Relaxed structures from a DFT study of these cases:
- N on O's site with added H near the interface of amorphous Al2O3 on bixbyite In2O3(001)
- N on O's site near the interface of amorphous Al2O3 on bixbyite In2O3(001)

They can include metastable forms and reference structures, such as a clean host or a free molecule. Learned potentials proposed many of the starting structures, and made any amorphous part.

A periodic cell (Al44HIn48NO137, charge +2), relaxed in r2SCAN:
231
Lattice="10.1571 0 0 0 10.1571 0 0 0 26.5713" pbc="T T T"
O 6.671 4.121 0.037
O 2.109 4.548 0.154
O 3.915 9.389 0.303
In 2.654 7.747 0.929
In 0.163 4.965 1.001
In 0.219 9.802 1.047
In 7.944 2.71 1.129
In 5.298 0.531 1.249
In 2.758 2.769 1.169
In 5.309 5.422 1.166
In 7.622 7.73 1.153
O 9.339 1.239 2.063
O 1.214 6.423 2.096
O 6.336 9.09 2.123
O 4.252 3.996 2.178
O 4.003 6.773 2.288
O 1.732 9.147 2.386
O 3.683 1.322 2.51
O 8.811 4.157 2.45
O 6.769 6.306 2.482
O 9.092 8.651 2.454
O 6.537 1.74 2.588
O 1.407 3.637 2.573
In 7.85 0.123 3.314
In 2.686 5.24 3.279
In 5.526 7.743 3.64
In 0.498 7.754 3.63
In 4.947 2.67 3.736
In 10.025 2.691 3.651
In 2.679 0.167 3.956
In 7.812 5.224 4.014
O 4.023 8.738 4.709
O 8.781 1.281 4.837
O 1.386 1.742 4.817
O 6.471 3.68 4.795
O 1.748 6.366 4.843
O 9.118 6.813 4.78
O 6.809 9.184 4.831
O 3.686 4.157 4.85
O 4.12 1.332 5.234
O 9.232 4.035 5.223
O 6.35 6.431 5.202
O 1.26 9.138 5.166
In 0.169 0.509 6.198
In 2.729 2.712 6.221
In 7.796 2.697 6.195
In 5.255 4.915 6.205
In 0.162 5.596 6.192
In 2.689 7.832 6.16
In 7.772 7.788 6.192
In 5.253 9.977 6.182
O 4.164 6.532 7.109
O 6.373 1.363 7.153
O 1.249 4.075 7.212
O 9.204 9.133 7.158
O 6.851 4.153 7.531
O 3.657 9.238 7.524
O 1.718 1.278 7.575
O 9.115 1.741 7.629
O 8.759 6.378 7.55
O 1.353 6.869 7.594
O 6.431 8.757 7.605
N 4.045 3.694 7.675
In 2.739 5.372 8.289
In 7.764 0.167 8.384
In 0.497 2.667 8.736
In 4.887 7.828 8.743
In 5.593 2.707 8.767
In 9.958 7.81 8.75
In 2.683 0.167 9.104
In 7.793 5.272 9.088
H 2.854 3.402 9.432
O 2.086 3.879 9.82
O 6.412 6.826 9.834
O 6.805 1.301 9.922
O 9.261 3.714 9.931
O 3.618 6.407 9.928
O 1.334 8.759 9.884
O 8.716 9.216 9.93
O 3.991 1.743 9.974
O 6.438 4.073 10.302
O 9.194 6.454 10.337
O 4.101 9.167 10.309
O 1.238 1.349 10.377
In 5.215 0.538 11.32
In 7.807 2.702 11.281
In 5.246 5.59 11.269
In 2.691 7.838 11.295
In 7.705 7.805 11.288
In 0.108 9.98 11.318
In 0.018 4.942 11.447
In 2.644 2.534 11.535
O 4.119 4.015 12.173
O 6.277 9.142 12.236
O 1.232 6.432 12.333
O 9.179 1.377 12.389
O 6.418 1.822 12.621
O 6.792 6.369 12.615
O 1.298 3.679 12.716
O 8.689 4.109 12.704
O 4.028 6.875 12.667
O 9.089 8.76 12.652
O 1.686 9.188 12.672
O 3.643 1.272 12.926
In 7.666 0.142 13.44
In 2.74 5.287 13.384
In 0.402 7.745 13.825
In 4.95 2.771 13.868
In 5.495 7.757 13.942
In 9.953 2.734 13.973
In 7.843 5.339 14.206
In 2.536 0.053 14.334
O 3.818 4.276 14.823
O 8.919 6.999 14.908
O 6.968 8.972 14.879
O 4.149 9.051 15.038
O 1.062 1.45 15.11
O 6.71 3.59 15.096
O 8.673 1.148 15.209
O 5.799 1.266 15.189
O 2.098 6.32 15.232
O 6.074 6.158 15.276
O 9.347 4.194 15.383
O 1.086 8.938 15.452
Al 7.245 2.019 15.803
Al 7.991 8.106 15.953
Al 4.764 0.186 16.085
Al 10.125 0.206 16.123
O 3.328 1.192 16.32
Al 6.004 4.741 16.275
Al 3.072 4.975 16.293
O 1.62 3.921 16.464
Al 1.705 7.353 16.671
Al 1.901 2.132 16.776
Al 0.067 4.803 16.776
O 9.114 9.089 16.936
O 4.615 4.099 17.152
O 0.163 6.535 17.256
O 7.036 7.632 17.35
O 7.46 4.886 17.385
O 5.636 9.979 17.538
O 0.595 1.124 17.56
O 7.317 2.104 17.562
O 3.009 6.247 17.591
O 1.432 8.577 17.992
Al 9.838 8.133 18.349
Al 8.012 3.505 18.438
O 9.779 3.985 18.394
Al 7.468 6.319 18.393
O 2.408 2.818 18.538
Al 5.864 8.421 18.491
Al 4.131 3.229 18.598
Al 6.524 0.867 18.712
O 4.173 8.208 18.953
Al 0.719 0.721 19.296
Al 3.752 6.414 19.297
O 5.961 6.519 19.255
Al 2.568 8.766 19.3
O 5 1.84 19.387
O 8.769 6.961 19.442
Al 1.079 3.592 19.484
O 6.823 9.428 19.581
O 9.729 9.52 19.636
O 6.904 3.951 19.72
O 4.189 4.593 19.704
O 2.419 0.29 19.78
O 7.699 1.47 20.027
O 2.168 7.257 20.118
O 0.264 2.184 20.23
O 1.803 4.721 20.648
Al 5.878 5.297 20.603
Al 8.215 9.871 20.659
Al 3.921 1.016 20.765
Al 6.48 2.574 20.904
O 4.356 6.346 21.202
Al 8.473 6.818 21.243
Al 1.517 6.316 21.449
O 3.08 2.434 21.533
Al 3.604 4.231 21.486
Al 9.291 2.293 21.649
O 5.543 1.21 21.724
O 7.201 5.739 21.748
O 5.417 3.933 21.781
O 7.862 8.408 21.799
O 3.718 9.487 21.761
O 9.126 0.555 22.049
O 9.962 6.152 21.961
O 7.766 3.005 22.078
Al 3.969 7.735 22.189
O 0.192 3.388 22.619
O 2.328 7.307 22.744
Al 1.888 2.799 22.914
O 1.461 0.93 22.955
Al 6.852 4.222 23.067
O 2.809 4.473 23.076
Al 2.914 10.138 23.183
Al 6.957 8.323 23.349
Al 10.133 0.047 23.402
Al 9.886 4.973 23.382
Al 5.711 1.171 23.462
O 5.215 7.804 23.495
O 0.067 8.531 23.933
O 6.895 10.03 24
O 4.096 0.885 24.117
O 6.157 2.724 24.136
O 8.331 4.694 24.13
O 5.956 5.355 24.212
O 7.884 7.322 24.443
O 0.852 5.813 24.5
Al 1.714 7.628 24.475
O 2.51 9.263 24.61
O 1.744 2.997 24.691
O 9.495 1.023 24.804
Al 2.45 4.786 24.932
Al 4.883 6.609 24.877
O 3.155 6.724 25.282
Al 7.915 0.366 25.388
Al 7.437 5.702 25.352
Al 9.404 7.746 25.38
Al 0.504 2.17 25.59
O 4.241 4.507 25.601
Al 3.242 0.394 25.727
Al 5.429 3.141 25.669
O 6.029 6.799 26.287
O 0.878 8.012 26.28
O 8.589 9.141 26.305
O 4.28 1.926 26.438
O 1.621 1.079 26.545
O 6.927 1.284 26.465
O 9.674 3.23 26.539
O 8.798 6.317 26.534

A periodic cell (Al44HIn48NO137, charge +3, net moment 1 μB), relaxed in r2SCAN:
231
Lattice="10.1571 0 0 0 10.1571 0 0 0 26.5713" pbc="T T T"
O 6.7 4.146 0.057
O 2.134 4.555 0.165
O 3.921 9.381 0.302
In 2.663 7.74 0.943
In 0.197 4.979 0.983
In 0.232 9.814 1.05
In 7.969 2.732 1.144
In 2.765 2.783 1.182
In 5.314 5.422 1.167
In 7.637 7.74 1.162
In 5.291 0.526 1.263
O 9.339 1.243 2.061
O 1.236 6.423 2.106
O 6.348 9.1 2.125
O 4.269 4.001 2.217
O 4.017 6.769 2.302
O 1.742 9.141 2.389
O 3.693 1.315 2.53
O 8.841 4.165 2.467
O 6.783 6.306 2.482
O 9.107 8.656 2.46
O 6.551 1.739 2.577
O 1.435 3.632 2.614
In 7.862 0.122 3.316
In 2.706 5.229 3.291
In 10.029 2.686 3.647
In 0.512 7.744 3.632
In 5.544 7.744 3.632
In 4.972 2.649 3.741
In 2.698 0.116 3.956
In 7.836 5.229 4.011
O 4.035 8.694 4.735
O 8.783 1.275 4.841
O 1.373 1.675 4.779
O 6.489 3.68 4.798
O 9.141 6.801 4.783
O 6.821 9.188 4.837
O 3.714 4.124 4.924
O 1.767 6.33 4.853
O 4.135 1.305 5.241
O 6.367 6.45 5.195
O 1.281 9.093 5.189
O 9.244 4.02 5.254
In 2.683 2.65 6.133
In 0.169 0.472 6.195
In 7.8 2.683 6.199
In 5.271 4.943 6.165
In 0.183 5.579 6.196
In 2.705 7.757 6.185
In 7.791 7.777 6.187
In 5.259 9.943 6.19
O 6.369 1.349 7.171
O 1.32 4.028 7.18
O 4.127 6.388 7.19
O 9.213 9.102 7.172
O 6.719 4.122 7.539
O 8.745 6.329 7.533
O 3.669 9.171 7.526
O 1.72 1.254 7.559
O 9.125 1.722 7.618
O 1.346 6.82 7.621
O 6.442 8.735 7.61
N 3.817 3.503 7.873
In 7.79 0.139 8.393
H 3.274 2.922 8.517
In 2.655 5.325 8.475
In 4.902 7.791 8.746
In 0.5 2.682 8.754
In 5.687 2.657 8.796
In 9.96 7.77 8.759
In 2.681 0.124 9.078
In 7.78 5.247 9.081
O 9.121 3.654 9.845
O 6.437 6.817 9.844
O 6.838 1.255 9.945
O 4.052 1.738 9.9
O 1.349 8.734 9.887
O 8.748 9.201 9.945
O 1.708 4.122 9.981
O 3.662 6.415 9.97
O 1.29 1.347 10.34
O 6.404 4.055 10.302
O 9.21 6.425 10.32
O 4.111 9.173 10.305
In 5.219 0.524 11.338
In 7.819 2.704 11.283
In 0.15 4.876 11.297
In 5.277 5.599 11.28
In 2.72 7.833 11.304
In 7.754 7.781 11.285
In 0.145 9.976 11.3
In 2.687 2.674 11.355
O 4.156 4.03 12.158
O 6.309 9.125 12.231
O 1.263 6.424 12.328
O 9.204 1.344 12.361
O 6.443 1.817 12.627
O 8.778 4.112 12.639
O 6.844 6.356 12.623
O 4.061 6.872 12.677
O 9.127 8.722 12.676
O 1.717 9.199 12.665
O 3.643 1.305 12.831
O 1.374 3.644 12.754
In 7.692 0.134 13.424
In 2.76 5.266 13.368
In 0.481 7.745 13.782
In 4.934 2.743 13.854
In 10.015 2.695 13.893
In 5.52 7.747 13.93
In 7.85 5.261 14.156
In 2.583 0.081 14.285
O 3.843 4.279 14.821
O 7.055 8.898 14.833
O 9.006 6.953 15.02
O 4.177 9.065 15.005
O 1.076 1.396 15.087
O 6.668 3.58 15.081
O 8.686 1.121 15.192
O 5.838 1.216 15.179
O 2.159 6.334 15.219
O 9.266 4.056 15.335
O 6.154 6.172 15.264
O 1.081 8.898 15.465
Al 7.268 2.024 15.775
Al 7.988 8.102 16.014
Al 4.779 0.171 16.094
Al 10.129 0.207 16.096
O 3.357 1.205 16.291
Al 6.003 4.758 16.261
Al 3.027 4.96 16.275
O 1.59 3.859 16.355
Al 1.604 7.336 16.622
Al 1.915 2.108 16.741
Al 0.017 4.65 16.686
O 10.15 6.443 16.932
O 9.091 9.13 16.963
O 4.591 4.178 17.151
O 7.458 4.888 17.387
O 7.038 7.63 17.382
O 0.618 1.112 17.548
O 7.29 2.103 17.539
O 5.583 9.927 17.577
O 2.718 6.125 17.664
O 1.328 8.473 18.021
Al 7.98 3.489 18.447
O 9.77 3.991 18.358
Al 7.553 6.326 18.406
O 2.394 2.868 18.502
Al 9.744 8.36 18.467
Al 4.127 3.267 18.584
Al 5.846 8.354 18.579
Al 6.482 0.871 18.703
O 4.106 8.049 18.899
Al 0.745 0.824 19.31
Al 2.549 8.768 19.267
O 4.973 1.865 19.357
Al 3.442 6.326 19.366
O 6.17 6.642 19.404
O 8.883 7.022 19.424
Al 1.085 3.664 19.46
O 6.804 9.463 19.606
O 2.434 0.305 19.722
O 6.895 4.002 19.718
O 4.205 4.631 19.686
O 9.708 9.677 19.681
O 7.673 1.53 19.997
O 0.277 2.272 20.241
O 2.076 7.352 20.196
O 1.832 4.84 20.568
Al 5.882 5.37 20.612
Al 8.174 9.965 20.698
Al 3.923 1.057 20.757
Al 6.489 2.635 20.906
O 4.283 6.347 21.202
Al 8.464 6.854 21.248
O 3.074 2.486 21.508
Al 3.631 4.283 21.502
Al 1.49 6.361 21.524
O 5.548 1.255 21.705
Al 9.309 2.365 21.678
O 3.713 9.524 21.744
O 5.422 3.981 21.782
O 7.195 5.787 21.794
O 7.883 8.459 21.797
O 9.941 6.175 21.991
O 9.107 0.632 22.069
O 7.778 3.074 22.066
Al 3.955 7.767 22.182
O 0.213 3.445 22.632
O 2.331 7.349 22.783
O 1.464 0.955 22.939
Al 1.9 2.83 22.921
Al 6.846 4.271 23.083
O 2.786 4.516 23.06
Al 2.912 0 23.186
Al 6.973 8.358 23.343
Al 10.128 0.085 23.406
Al 5.712 1.197 23.446
Al 9.874 5.006 23.423
O 5.224 7.852 23.468
O 0.06 8.57 23.942
O 6.9 10.063 23.992
O 4.101 0.907 24.111
O 6.182 2.74 24.115
O 8.318 4.721 24.156
O 5.912 5.373 24.255
O 0.862 5.838 24.518
O 7.869 7.351 24.454
Al 1.718 7.648 24.509
O 2.518 9.284 24.617
O 1.764 3.01 24.695
O 9.5 1.061 24.807
Al 4.913 6.707 24.874
Al 2.471 4.801 24.954
O 3.187 6.713 25.292
Al 7.911 0.419 25.383
Al 7.426 5.721 25.378
Al 9.391 7.788 25.384
Al 0.52 2.192 25.603
O 4.296 4.42 25.58
Al 3.248 0.406 25.737
Al 5.531 3.05 25.711
O 6.03 6.831 26.308
O 0.881 8.029 26.282
O 8.577 9.192 26.313
O 6.885 1.382 26.413
O 4.283 1.913 26.46
O 9.682 3.243 26.549
O 8.805 6.348 26.536
O 1.628 1.09 26.555

A periodic cell (Al44HIn48NO137, charge +3, net moment 1 μB), relaxed in r2SCAN:
231
Lattice="10.1571 0 0 0 10.1571 0 0 0 26.5713" pbc="T T T"
O 6.648 4.171 0.033
O 2.116 4.559 0.152
O 3.933 9.44 0.303
In 2.68 7.791 0.948
In 0.193 5.002 0.997
In 0.239 9.853 1.037
In 7.967 2.752 1.11
In 5.319 0.575 1.245
In 2.764 2.815 1.188
In 5.343 5.473 1.211
In 7.651 7.782 1.159
O 9.356 1.281 2.052
O 1.251 6.461 2.096
O 6.356 9.134 2.12
O 4.268 4.043 2.194
O 4.031 6.817 2.313
O 8.83 4.188 2.438
O 1.75 9.194 2.38
O 3.703 1.359 2.515
O 6.806 6.354 2.484
O 9.117 8.697 2.454
O 6.558 1.78 2.575
O 1.429 3.677 2.606
In 7.869 0.163 3.306
In 2.71 5.271 3.294
In 10.038 2.719 3.646
In 0.52 7.785 3.62
In 5.556 7.792 3.64
In 4.967 2.69 3.736
In 2.699 0.191 3.956
In 7.848 5.255 4
O 4.042 8.76 4.719
O 8.797 1.303 4.835
O 1.394 1.753 4.814
O 6.495 3.707 4.78
O 1.768 6.379 4.848
O 9.149 6.838 4.774
O 6.832 9.225 4.833
O 3.72 4.179 4.894
O 4.14 1.354 5.241
O 9.237 4.052 5.222
O 6.388 6.478 5.182
O 1.282 9.151 5.165
In 0.181 0.515 6.186
In 2.724 2.722 6.204
In 7.805 2.711 6.188
In 5.304 4.961 6.153
In 0.176 5.605 6.181
In 2.708 7.835 6.152
In 7.801 7.81 6.177
In 5.266 9.989 6.183
O 4.176 6.483 7.113
O 6.39 1.367 7.161
O 1.248 4.08 7.218
O 9.227 9.137 7.166
O 6.796 4.155 7.519
O 8.763 6.373 7.542
O 3.679 9.216 7.527
O 1.738 1.274 7.574
O 9.121 1.742 7.623
O 1.364 6.883 7.585
O 6.45 8.753 7.605
N 3.988 3.631 7.774
In 2.713 5.377 8.285
In 7.787 0.157 8.379
In 0.513 2.653 8.725
In 4.911 7.805 8.73
In 9.966 7.792 8.742
In 5.614 2.675 8.773
In 2.696 0.145 9.095
In 7.801 5.249 9.064
H 2.853 3.479 9.504
O 6.423 6.795 9.837
O 6.817 1.262 9.929
O 9.256 3.678 9.913
O 2.041 3.901 9.863
O 3.636 6.377 9.917
O 1.348 8.73 9.891
O 8.727 9.19 9.943
O 4.001 1.715 9.98
O 6.457 4.041 10.292
O 9.212 6.421 10.327
O 4.119 9.136 10.305
O 1.244 1.317 10.378
In 5.257 5.546 11.244
In 5.232 0.5 11.313
In 7.812 2.664 11.266
In 2.72 7.801 11.273
In 7.726 7.765 11.276
In 0.124 9.93 11.31
In 0.043 4.893 11.409
In 2.656 2.482 11.529
O 4.138 3.965 12.161
O 6.295 9.1 12.237
O 1.254 6.38 12.321
O 9.18 1.308 12.375
O 6.432 1.786 12.631
O 6.822 6.326 12.615
O 4.05 6.826 12.647
O 1.304 3.626 12.709
O 8.707 4.064 12.675
O 9.114 8.68 12.683
O 1.713 9.142 12.681
O 3.654 1.219 12.928
In 2.765 5.231 13.35
In 7.669 0.099 13.438
In 0.469 7.706 13.795
In 9.971 2.645 13.914
In 4.94 2.702 13.882
In 5.507 7.708 13.919
In 7.802 5.238 14.173
In 2.57 10.151 14.336
O 3.775 4.201 14.812
O 7.045 8.853 14.84
O 8.983 6.919 15.024
O 4.177 8.986 15.036
O 1.057 1.352 15.084
O 6.642 3.539 15.113
O 8.671 1.086 15.212
O 5.834 1.159 15.197
O 2.136 6.3 15.21
O 9.234 4.027 15.33
O 6.107 6.122 15.26
O 1.067 8.855 15.489
Al 7.249 1.983 15.797
Al 7.976 8.071 16.032
Al 4.775 0.109 16.11
Al 10.113 0.171 16.111
O 3.341 1.135 16.28
O 1.557 3.809 16.346
Al 5.994 4.732 16.292
Al 2.993 4.912 16.266
Al 1.587 7.29 16.64
Al 1.911 2.061 16.734
Al 10.15 4.614 16.675
O 10.126 6.403 16.923
O 9.085 9.091 16.982
O 4.565 4.143 17.135
O 7.442 4.866 17.405
O 7.015 7.593 17.39
O 0.618 1.069 17.552
O 7.271 2.067 17.558
O 5.557 9.883 17.609
O 2.656 6.059 17.663
O 1.33 8.411 18.061
O 9.749 3.946 18.335
Al 7.561 6.308 18.426
O 2.402 2.82 18.476
Al 7.966 3.458 18.454
Al 9.748 8.329 18.492
Al 4.129 3.236 18.579
Al 5.817 8.302 18.614
Al 6.471 0.831 18.723
O 4.076 7.959 18.922
Al 0.751 0.791 19.316
Al 2.542 8.713 19.331
O 4.972 1.842 19.368
Al 1.078 3.636 19.401
Al 3.294 6.226 19.399
O 8.901 6.99 19.433
O 6.207 6.639 19.451
O 6.789 9.433 19.628
O 2.436 0.273 19.735
O 6.896 3.974 19.731
O 4.241 4.606 19.669
O 9.704 9.656 19.687
O 7.676 1.503 20.012
O 0.287 2.255 20.227
O 2.068 7.335 20.31
O 1.869 4.873 20.387
Al 5.89 5.36 20.623
Al 8.174 9.925 20.71
Al 3.919 1.041 20.769
Al 6.474 2.613 20.912
O 4.264 6.292 21.24
Al 8.514 6.817 21.267
O 3.079 2.506 21.512
Al 3.652 4.285 21.461
Al 9.272 2.334 21.638
O 5.538 1.248 21.716
Al 1.599 6.229 21.67
O 5.416 3.97 21.795
O 7.229 5.748 21.798
O 7.901 8.421 21.804
O 3.722 9.527 21.752
O 9.989 6.13 22.01
O 9.11 0.609 22.064
O 7.755 3.035 22.076
Al 3.958 7.762 22.177
O 0.155 3.427 22.598
Al 1.838 2.845 22.846
O 1.471 0.967 22.912
O 2.566 4.686 22.855
O 2.361 7.399 22.852
Al 6.86 4.259 23.078
Al 2.917 0.007 23.194
Al 6.978 8.347 23.347
Al 10.142 0.091 23.403
Al 9.86 4.99 23.435
Al 5.728 1.196 23.459
O 5.225 7.846 23.47
O 0.059 8.578 23.946
O 6.919 10.06 23.987
O 4.114 0.916 24.111
O 6.181 2.747 24.122
O 8.307 4.708 24.173
O 5.914 5.387 24.22
O 0.824 5.862 24.547
O 7.876 7.338 24.453
Al 1.717 7.717 24.541
O 1.764 3.081 24.616
O 2.486 9.355 24.651
O 9.525 1.078 24.801
Al 4.883 6.692 24.878
Al 2.401 4.865 24.962
O 3.161 6.773 25.335
Al 7.938 0.418 25.377
O 4.233 4.486 25.416
Al 7.419 5.728 25.385
Al 9.399 7.775 25.384
Al 0.538 2.244 25.572
Al 3.26 0.462 25.74
Al 5.449 3.155 25.653
O 6.016 6.832 26.296
O 0.879 8.06 26.295
O 8.595 9.188 26.299
O 6.933 1.343 26.44
O 4.291 1.98 26.442
O 1.646 1.163 26.538
O 9.681 3.282 26.515
O 8.796 6.357 26.547

A periodic cell (Al44HIn48NO137, charge +3, net moment 1 μB), relaxed in r2SCAN:
231
Lattice="10.1571 0 0 0 10.1571 0 0 0 26.5713" pbc="T T T"
O 6.705 4.151 0.051
O 2.134 4.556 0.16
O 3.919 9.379 0.304
In 0.199 4.98 0.981
In 2.659 7.749 0.958
In 7.973 2.736 1.145
In 0.235 9.816 1.056
In 2.77 2.785 1.175
In 5.317 5.425 1.166
In 7.639 7.742 1.163
In 5.285 0.525 1.271
O 9.344 1.248 2.058
O 1.237 6.43 2.107
O 6.347 9.1 2.125
O 4.275 3.996 2.196
O 4.019 6.772 2.303
O 1.742 9.153 2.405
O 3.69 1.316 2.537
O 8.848 4.171 2.454
O 6.784 6.31 2.479
O 9.11 8.659 2.46
O 6.552 1.738 2.576
O 1.439 3.635 2.598
In 7.864 0.125 3.312
In 2.707 5.232 3.285
In 10.052 2.689 3.643
In 5.542 7.746 3.635
In 0.515 7.751 3.641
In 4.964 2.654 3.742
In 2.695 0.142 3.985
In 7.843 5.233 4.001
O 4.036 8.699 4.745
O 8.81 1.267 4.83
O 1.395 1.714 4.817
O 6.495 3.677 4.78
O 9.143 6.808 4.787
O 6.823 9.192 4.833
O 3.714 4.143 4.888
O 1.761 6.332 4.853
O 9.254 4.029 5.216
O 6.371 6.451 5.189
O 1.286 9.103 5.203
O 4.134 1.322 5.264
In 0.183 0.489 6.201
In 2.712 2.715 6.199
In 7.842 2.688 6.162
In 5.286 4.93 6.15
In 0.182 5.574 6.205
In 2.705 7.739 6.186
In 7.793 7.785 6.18
In 5.259 9.95 6.184
O 6.425 1.341 7.128
O 1.256 4.034 7.213
O 4.144 6.378 7.188
O 9.219 9.113 7.176
O 6.844 4.168 7.484
O 8.754 6.36 7.54
O 3.657 9.157 7.535
O 1.731 1.278 7.578
O 9.127 1.717 7.633
O 1.369 6.809 7.638
O 6.43 8.736 7.608
N 4.003 3.586 7.812
In 7.78 0.137 8.386
In 2.671 5.245 8.463
In 5.767 2.714 8.684
In 4.889 7.785 8.736
In 9.957 7.761 8.745
In 0.49 2.694 8.758
In 2.595 0.07 9.055
In 7.791 5.263 9.078
H 3.554 2.558 9.217
O 3.861 1.817 9.79
O 6.418 6.817 9.848
O 6.725 1.248 9.932
O 9.106 3.647 9.867
O 1.316 8.71 9.908
O 1.708 4.09 10.025
O 3.642 6.425 9.96
O 8.717 9.201 9.951
O 6.402 4.057 10.284
O 9.201 6.426 10.33
O 4.077 9.241 10.31
O 1.234 1.324 10.365
In 7.784 2.7 11.276
In 0.125 4.87 11.308
In 5.247 5.577 11.26
In 2.707 7.827 11.305
In 7.736 7.763 11.287
In 0.104 9.958 11.313
In 5.222 0.496 11.365
In 2.575 2.639 11.45
O 4.116 4.002 12.149
O 6.297 9.1 12.249
O 1.247 6.414 12.333
O 9.158 1.332 12.37
O 6.413 1.806 12.622
O 8.746 4.097 12.648
O 6.815 6.335 12.622
O 4.045 6.861 12.671
O 9.104 8.704 12.689
O 1.696 9.186 12.672
O 3.634 1.278 12.806
O 1.323 3.651 12.814
In 7.673 0.115 13.443
In 2.745 5.267 13.373
In 0.464 7.729 13.79
In 4.915 2.74 13.854
In 9.961 2.677 13.916
In 5.506 7.724 13.934
In 7.825 5.252 14.159
In 2.563 0.057 14.295
O 3.815 4.26 14.82
O 7.035 8.881 14.847
O 8.989 6.937 15.024
O 4.165 9.05 14.999
O 1.055 1.379 15.084
O 6.642 3.569 15.083
O 8.666 1.111 15.202
O 5.824 1.201 15.168
O 2.151 6.327 15.225
O 6.133 6.156 15.271
O 9.228 4.04 15.353
O 1.066 8.883 15.471
Al 7.245 2.017 15.78
Al 7.976 8.087 16.022
Al 4.768 0.156 16.09
Al 10.116 0.193 16.103
O 3.341 1.189 16.274
Al 5.992 4.747 16.275
Al 3.008 4.945 16.279
O 1.568 3.846 16.352
Al 1.589 7.32 16.631
Al 1.901 2.097 16.74
Al 10.152 4.634 16.693
O 10.134 6.427 16.931
O 9.079 9.118 16.968
O 4.573 4.165 17.15
O 7.445 4.876 17.396
O 7.027 7.616 17.388
O 7.266 2.096 17.54
O 0.607 1.101 17.55
O 5.569 9.916 17.575
O 2.697 6.107 17.67
O 1.314 8.461 18.025
O 9.755 3.978 18.364
Al 7.543 6.314 18.416
O 2.381 2.859 18.498
Al 7.966 3.472 18.458
Al 9.731 8.354 18.476
Al 4.114 3.259 18.589
Al 5.833 8.343 18.584
Al 6.463 0.863 18.705
O 4.091 8.035 18.895
Al 0.736 0.819 19.315
Al 2.538 8.759 19.271
O 4.955 1.852 19.353
Al 3.421 6.313 19.373
O 6.16 6.638 19.411
O 8.875 7.015 19.428
Al 1.075 3.658 19.462
O 6.79 9.459 19.608
O 2.424 0.297 19.721
O 6.881 3.998 19.721
O 4.196 4.624 19.687
O 9.696 9.674 19.683
O 7.661 1.53 19.989
O 0.27 2.266 20.245
O 2.063 7.347 20.201
O 1.826 4.839 20.561
Al 5.873 5.368 20.62
Al 8.162 9.963 20.7
Al 3.916 1.05 20.76
Al 6.485 2.634 20.913
O 4.273 6.341 21.204
Al 8.46 6.851 21.256
O 3.068 2.481 21.506
Al 3.626 4.276 21.503
Al 1.486 6.354 21.534
O 5.545 1.252 21.703
Al 9.309 2.363 21.688
O 3.708 9.52 21.742
O 5.416 3.977 21.785
O 7.189 5.784 21.795
O 7.877 8.457 21.797
O 9.936 6.17 21.995
O 9.099 0.63 22.069
O 7.777 3.073 22.065
Al 3.951 7.764 22.185
O 0.211 3.443 22.636
O 2.326 7.35 22.785
O 1.458 0.95 22.934
Al 1.898 2.826 22.923
Al 6.842 4.269 23.088
O 2.776 4.516 23.054
Al 2.906 10.152 23.186
Al 6.971 8.359 23.346
Al 10.123 0.082 23.406
Al 5.708 1.195 23.447
Al 9.872 5.004 23.43
O 5.221 7.852 23.466
O 0.058 8.568 23.942
O 6.897 10.063 23.994
O 4.096 0.905 24.106
O 6.18 2.738 24.112
O 8.315 4.719 24.157
O 5.91 5.373 24.254
O 0.862 5.837 24.519
O 7.868 7.35 24.453
Al 1.718 7.644 24.515
O 2.519 9.28 24.618
O 1.767 3.005 24.694
O 9.497 1.062 24.804
Al 4.914 6.707 24.873
Al 2.474 4.801 24.953
O 3.188 6.705 25.283
Al 7.909 0.424 25.385
Al 7.424 5.718 25.381
Al 9.388 7.79 25.386
Al 0.521 2.191 25.603
O 4.297 4.407 25.575
Al 3.248 0.403 25.737
Al 5.541 3.04 25.716
O 6.029 6.833 26.305
O 0.882 8.03 26.284
O 8.575 9.196 26.313
O 6.881 1.393 26.407
O 4.283 1.905 26.459
O 9.682 3.245 26.541
O 8.804 6.351 26.534
O 1.628 1.087 26.552
